Rb3AgCl3I (Pm-3m)

Rb3AgCl3I was derived from Rb3KCl3I (Pm-3m; itself a randomly generated crystal) by replacing K by Ag.

PBEsol: plane-wave DFT (VASP), gave the structure
HSE06@PBE: hybrid DFT (GPAW), at the PBEsol geometry
MACE-MPA-0: machine-learned potential, relaxed for itself

Computing times, on virtual CPUs of a shared server
Method | k-points | One run
PBEsol (VASP) | 4×4×4 | not given
HSE06@PBE (GPAW) | 2×2×2 | 45 s on 2 CPUs
MACE-MPA-0 | n/a | under 1 s on 1 CPU
One run is the wall time to compute the 8-atom cell from scratch, at fixed geometry with those k-points, plus any analysis of its bands, orbitals and charges, which differs between methods.

A machine-learned potential finds that this structure, once disturbed, distorts and gains at least 137 meV per atom. Spin-orbit coupling is left out of the properties listed below, though the crystal holds I. The formation energy's elemental references include the I2 molecule.

The crystal is cubic (Pm-3m). Its primitive cell in JSON:
{"lattice_angstrom": [[6.575, 0.0, 0.0], [0.0, 6.575, 0.0], [0.0, 0.0, 6.575]], "species": ["Cl", "Cl", "Cl", "Ag", "Rb", "Rb", "Rb", "I"], "fractional": [[0.5, 0.5, 0.0], [0.5, 0.0, 0.5], [0.0, 0.5, 0.5], [0.5, 0.5, 0.5], [0.0, 0.5, 0.0], [0.0, 0.0, 0.5], [0.5, 0.0, 0.0], [0.0, 0.0, 0.0]]}

Band gap (eV): PBEsol gives 1.61, HSE06@PBE gives 2.78
Formation energy (eV/atom): PBEsol gives −1.298, MACE-MPA-0 gives −1.400
Volume per atom (Å³): PBEsol gives 35.53, MACE-MPA-0 gives 37.95
Bulk modulus (GPa): PBEsol gives 17, MACE-MPA-0 gives 12
Shear modulus (GPa): PBEsol gives 8, MACE-MPA-0 gives 8

In PBEsol the gap is direct; the valence edge is mainly I p; the conduction edge is mainly Ag s. Local-orbital LDA in the program SIESTA disagrees on the volume per atom, giving 32.25 Å³.

At 0 K, PBEsol finds it unstable, with imaginary vibration at the zone centre (down to 123i cm⁻¹).